Relaxed structures from a DFT study of SiHCl3 adsorbed on Rh(211)

They can include metastable forms and reference structures, such as a clean host or a free molecule. Learned potentials proposed many of the starting structures, and made any amorphous part.

A slab (Cl3HRh72Si), relaxed in rev-vdW-DF2 with the first 36 atoms held:
77
Lattice="10.4379 0 0 -2.0876 10.227 0 0 0 27.5" pbc="T T F"
Rh 9.394 0.852 6
Rh 7.307 2.557 6
Rh 5.219 4.261 6
Rh 3.131 5.966 6
Rh 1.044 7.67 6
Rh -1.044 9.375 6
Rh 3.479 0 6.778
Rh 1.392 1.704 6.778
Rh -0.696 3.409 6.778
Rh 7.654 5.114 6.778
Rh 5.567 6.818 6.778
Rh 3.479 8.523 6.778
Rh 5.915 0.852 7.556
Rh 3.827 2.557 7.556
Rh 1.74 4.261 7.556
Rh -0.348 5.966 7.556
Rh 8.002 7.67 7.556
Rh 5.915 9.375 7.556
Rh 0 0 8.334
Rh 8.35 1.704 8.334
Rh 6.263 3.409 8.334
Rh 4.175 5.114 8.334
Rh 2.088 6.818 8.334
Rh 0 8.523 8.334
Rh 2.436 0.852 9.112
Rh 0.348 2.557 9.112
Rh 8.698 4.261 9.112
Rh 6.611 5.966 9.112
Rh 4.523 7.67 9.112
Rh 2.436 9.375 9.112
Rh 6.959 0 9.89
Rh 4.871 1.704 9.89
Rh 2.783 3.409 9.89
Rh 0.696 5.114 9.89
Rh -1.392 6.818 9.89
Rh 6.959 8.523 9.89
Rh 9.38 0.839 10.652
Rh 7.294 2.545 10.655
Rh 5.208 4.248 10.657
Rh 3.123 5.951 10.655
Rh 1.034 7.653 10.652
Rh -1.059 9.357 10.653
Rh 1.373 1.681 11.395
Rh 9.721 3.388 11.396
Rh 7.634 5.093 11.4
Rh 5.551 6.794 11.4
Rh 3.463 8.498 11.396
Rh 1.372 10.204 11.395
Rh 5.917 0.85 12.176
Rh 3.827 2.557 12.175
Rh 1.737 4.263 12.176
Rh -0.357 5.97 12.186
Rh 7.997 7.664 12.222
Rh 5.92 9.367 12.186
Rh 0.002 0.008 13.018
Rh 8.351 1.704 13.038
Rh 6.262 3.409 13.046
Rh 4.175 5.113 13.046
Rh 2.087 6.819 13.038
Rh 0.008 8.526 13.018
Rh 2.426 0.84 13.702
Rh 0.342 2.543 13.692
Rh 8.692 4.243 13.694
Rh 6.603 5.956 13.699
Rh 4.507 7.661 13.694
Rh 2.423 9.366 13.692
Rh 4.832 1.661 14.414
Rh 2.749 3.362 14.414
Rh 0.676 5.048 14.404
Rh 4.811 10.194 14.404
Rh 9.049 6.797 14.45
Rh 6.938 8.52 14.45
H -0.639 9.877 15.71
Cl -0.733 7.108 16.837
Cl 7.108 9.219 16.84
Si -1.237 9.14 16.861
Cl -0.632 9.882 18.671

A slab (Cl3HRh72Si), relaxed in rev-vdW-DF2 with the first 36 atoms held:
77
Lattice="10.4379 0 0 -2.0876 10.227 0 0 0 27.5" pbc="T T F"
Rh 9.394 0.852 6
Rh 7.307 2.557 6
Rh 5.219 4.261 6
Rh 3.131 5.966 6
Rh 1.044 7.67 6
Rh -1.044 9.375 6
Rh 3.479 0 6.778
Rh 1.392 1.704 6.778
Rh -0.696 3.409 6.778
Rh 7.654 5.114 6.778
Rh 5.567 6.818 6.778
Rh 3.479 8.523 6.778
Rh 5.915 0.852 7.556
Rh 3.827 2.557 7.556
Rh 1.74 4.261 7.556
Rh -0.348 5.966 7.556
Rh 8.002 7.67 7.556
Rh 5.915 9.375 7.556
Rh 0 0 8.334
Rh 8.35 1.704 8.334
Rh 6.263 3.409 8.334
Rh 4.175 5.114 8.334
Rh 2.088 6.818 8.334
Rh 0 8.523 8.334
Rh 2.436 0.852 9.112
Rh 0.348 2.557 9.112
Rh 8.698 4.261 9.112
Rh 6.611 5.966 9.112
Rh 4.523 7.67 9.112
Rh 2.436 9.375 9.112
Rh 6.959 0 9.89
Rh 4.871 1.704 9.89
Rh 2.783 3.409 9.89
Rh 0.696 5.114 9.89
Rh -1.392 6.818 9.89
Rh 6.959 8.523 9.89
Rh 9.385 0.838 10.655
Rh 7.296 2.54 10.652
Rh 5.204 4.243 10.654
Rh 3.117 5.952 10.652
Rh 1.031 7.659 10.655
Rh -1.054 9.362 10.657
Rh 1.376 1.681 11.4
Rh 9.726 3.385 11.395
Rh 7.635 5.091 11.395
Rh 5.548 6.794 11.395
Rh 3.459 8.501 11.396
Rh 1.372 10.207 11.4
Rh 5.906 0.856 12.187
Rh 3.821 2.55 12.222
Rh 1.745 4.253 12.186
Rh -0.346 5.963 12.176
Rh 8.002 7.67 12.175
Rh 5.912 9.376 12.176
Rh 0 -0.001 13.046
Rh 8.35 1.705 13.038
Rh 6.27 3.413 13.019
Rh 4.177 5.121 13.019
Rh 2.088 6.817 13.038
Rh -0.001 8.522 13.046
Rh 2.427 0.842 13.699
Rh 0.331 2.547 13.694
Rh 8.685 4.253 13.691
Rh 6.601 5.954 13.702
Rh 4.517 7.656 13.692
Rh 2.429 9.356 13.694
Rh 4.872 1.682 14.45
Rh 0.635 5.081 14.404
Rh 9.007 6.775 14.414
Rh 6.924 8.475 14.414
Rh 4.851 10.161 14.404
Rh 2.761 3.406 14.45
H 5.612 4.743 15.717
Cl 5.51 1.973 16.843
Cl 2.919 4.09 16.844
Si 5.011 4.006 16.866
Cl 5.617 4.747 18.676

A slab (Cl3HRh72Si), relaxed in rev-vdW-DF2 with the first 36 atoms held:
77
Lattice="10.4379 0 0 -2.0876 10.227 0 0 0 27.5" pbc="T T F"
Rh 9.394 0.852 6
Rh 7.307 2.557 6
Rh 5.219 4.261 6
Rh 3.131 5.966 6
Rh 1.044 7.67 6
Rh -1.044 9.375 6
Rh 3.479 0 6.778
Rh 1.392 1.704 6.778
Rh -0.696 3.409 6.778
Rh 7.654 5.114 6.778
Rh 5.567 6.818 6.778
Rh 3.479 8.523 6.778
Rh 5.915 0.852 7.556
Rh 3.827 2.557 7.556
Rh 1.74 4.261 7.556
Rh -0.348 5.966 7.556
Rh 8.002 7.67 7.556
Rh 5.915 9.375 7.556
Rh 0 0 8.334
Rh 8.35 1.704 8.334
Rh 6.263 3.409 8.334
Rh 4.175 5.114 8.334
Rh 2.088 6.818 8.334
Rh 0 8.523 8.334
Rh 2.436 0.852 9.112
Rh 0.348 2.557 9.112
Rh 8.698 4.261 9.112
Rh 6.611 5.966 9.112
Rh 4.523 7.67 9.112
Rh 2.436 9.375 9.112
Rh 6.959 0 9.89
Rh 4.871 1.704 9.89
Rh 2.783 3.409 9.89
Rh 0.696 5.114 9.89
Rh -1.392 6.818 9.89
Rh 6.959 8.523 9.89
Rh 9.383 0.838 10.654
Rh 7.296 2.544 10.656
Rh 5.208 4.248 10.656
Rh 3.12 5.952 10.654
Rh 1.031 7.654 10.658
Rh -1.057 9.359 10.658
Rh 1.373 1.68 11.392
Rh 9.721 3.387 11.395
Rh 7.635 5.09 11.402
Rh 5.55 6.793 11.395
Rh 3.459 8.499 11.392
Rh 1.373 10.204 11.392
Rh 5.912 0.851 12.174
Rh 3.827 2.554 12.174
Rh 1.734 4.263 12.175
Rh -0.359 5.97 12.195
Rh 8.009 7.66 12.195
Rh 5.917 9.37 12.175
Rh 8.349 1.698 13.037
Rh 6.258 3.403 13.038
Rh 4.169 5.111 13.037
Rh 2.084 6.82 13.04
Rh 0.005 8.528 13.033
Rh -2.085 10.224 13.04
Rh 2.43 0.843 13.693
Rh 0.345 2.539 13.689
Rh 8.694 4.236 13.699
Rh 6.587 5.957 13.699
Rh 4.506 7.663 13.688
Rh 2.427 9.368 13.693
Rh 4.836 1.661 14.416
Rh 2.752 3.363 14.41
Rh 0.683 5.051 14.408
Rh 9.016 6.781 14.448
Rh 6.9 8.497 14.408
Rh 4.833 10.187 14.41
Cl 8.396 3.396 16.809
Cl 5.809 5.523 16.818
Cl 8.96 6.718 16.95
Si 7.683 5.163 17.525
H 7.691 5.167 19.001

A slab (Cl3HRh72Si), relaxed in rev-vdW-DF2 with the first 36 atoms held:
77
Lattice="10.4379 0 0 -2.0876 10.227 0 0 0 27.5" pbc="T T F"
Rh 9.394 0.852 6
Rh 7.307 2.557 6
Rh 5.219 4.261 6
Rh 3.131 5.966 6
Rh 1.044 7.67 6
Rh -1.044 9.375 6
Rh 3.479 0 6.778
Rh 1.392 1.704 6.778
Rh -0.696 3.409 6.778
Rh 7.654 5.114 6.778
Rh 5.567 6.818 6.778
Rh 3.479 8.523 6.778
Rh 5.915 0.852 7.556
Rh 3.827 2.557 7.556
Rh 1.74 4.261 7.556
Rh -0.348 5.966 7.556
Rh 8.002 7.67 7.556
Rh 5.915 9.375 7.556
Rh 0 0 8.334
Rh 8.35 1.704 8.334
Rh 6.263 3.409 8.334
Rh 4.175 5.114 8.334
Rh 2.088 6.818 8.334
Rh 0 8.523 8.334
Rh 2.436 0.852 9.112
Rh 0.348 2.557 9.112
Rh 8.698 4.261 9.112
Rh 6.611 5.966 9.112
Rh 4.523 7.67 9.112
Rh 2.436 9.375 9.112
Rh 6.959 0 9.89
Rh 4.871 1.704 9.89
Rh 2.783 3.409 9.89
Rh 0.696 5.114 9.89
Rh -1.392 6.818 9.89
Rh 6.959 8.523 9.89
Rh 7.3 2.541 10.647
Rh 5.203 4.25 10.649
Rh 9.389 0.837 10.654
Rh 3.124 5.956 10.655
Rh 1.038 7.654 10.655
Rh -1.053 9.357 10.655
Rh 1.38 1.678 11.395
Rh 9.735 3.395 11.385
Rh 7.631 5.096 11.396
Rh 5.548 6.8 11.408
Rh 3.473 8.5 11.417
Rh 1.384 10.196 11.403
Rh 5.917 0.848 12.183
Rh 3.837 2.546 12.192
Rh 1.745 4.258 12.177
Rh -0.35 5.969 12.177
Rh 7.984 7.684 12.196
Rh 5.897 9.384 12.236
Rh 0.003 0.004 13.029
Rh 8.373 1.714 13.003
Rh 6.282 3.399 13.001
Rh 4.162 5.072 13.045
Rh 2.071 6.824 13.034
Rh 0.001 8.528 13.036
Rh 2.433 0.846 13.691
Rh 0.343 2.544 13.69
Rh 8.705 4.245 13.685
Rh 6.648 5.928 13.714
Rh 2.411 9.363 13.708
Rh 4.496 7.621 13.8
Rh 2.721 3.358 14.425
Rh 0.669 5.066 14.415
Rh 9.044 6.761 14.411
Rh 6.955 0.051 14.536
Rh 4.804 1.734 14.458
H 4.815 5.976 14.458
Rh 7.021 8.491 14.482
Si 4.704 8.448 15.903
Cl 6.283 1.565 16.256
Cl 6.616 8.111 16.909
Cl 3.363 8.165 17.445

A slab (Cl3HRh72Si), relaxed in rev-vdW-DF2 with the first 36 atoms held:
77
Lattice="10.4379 0 0 -2.0876 10.227 0 0 0 27.5" pbc="T T F"
Rh 9.394 0.852 6
Rh 7.307 2.557 6
Rh 5.219 4.261 6
Rh 3.131 5.966 6
Rh 1.044 7.67 6
Rh -1.044 9.375 6
Rh 3.479 0 6.778
Rh 1.392 1.704 6.778
Rh -0.696 3.409 6.778
Rh 7.654 5.114 6.778
Rh 5.567 6.818 6.778
Rh 3.479 8.523 6.778
Rh 5.915 0.852 7.556
Rh 3.827 2.557 7.556
Rh 1.74 4.261 7.556
Rh -0.348 5.966 7.556
Rh 8.002 7.67 7.556
Rh 5.915 9.375 7.556
Rh 0 0 8.334
Rh 8.35 1.704 8.334
Rh 6.263 3.409 8.334
Rh 4.175 5.114 8.334
Rh 2.088 6.818 8.334
Rh 0 8.523 8.334
Rh 2.436 0.852 9.112
Rh 0.348 2.557 9.112
Rh 8.698 4.261 9.112
Rh 6.611 5.966 9.112
Rh 4.523 7.67 9.112
Rh 2.436 9.375 9.112
Rh 6.959 0 9.89
Rh 4.871 1.704 9.89
Rh 2.783 3.409 9.89
Rh 0.696 5.114 9.89
Rh -1.392 6.818 9.89
Rh 6.959 8.523 9.89
Rh 9.383 0.839 10.657
Rh 7.297 2.543 10.655
Rh 5.207 4.245 10.655
Rh 3.117 5.948 10.658
Rh 1.03 7.656 10.655
Rh -1.056 9.363 10.655
Rh 1.371 1.683 11.398
Rh 9.725 3.385 11.398
Rh 7.638 5.089 11.394
Rh 5.548 6.795 11.392
Rh 3.461 8.5 11.391
Rh 1.371 10.206 11.394
Rh 5.911 0.853 12.174
Rh 3.817 2.561 12.187
Rh 1.733 4.254 12.218
Rh -0.342 5.957 12.187
Rh 8.004 7.667 12.174
Rh 5.914 9.374 12.174
Rh 8.349 1.703 13.044
Rh 6.26 3.41 13.04
Rh 4.178 5.119 13.029
Rh 2.092 6.822 13.029
Rh 0.002 8.52 13.04
Rh 8.349 10.225 13.044
Rh 2.43 0.832 13.692
Rh 0.336 2.542 13.696
Rh 8.679 4.252 13.692
Rh 6.597 5.957 13.69
Rh 4.517 7.663 13.692
Rh 2.43 9.36 13.69
Rh 4.852 1.639 14.403
Rh 2.776 3.375 14.447
Rh 0.662 5.097 14.447
Rh 8.986 6.786 14.403
Rh 6.92 8.48 14.412
Rh 4.837 10.181 14.412
Cl 3.149 3.343 16.939
Cl 0.524 5.416 16.944
Cl 3.654 6.683 16.864
Si 2.485 5.199 17.591
H 2.477 5.185 19.068
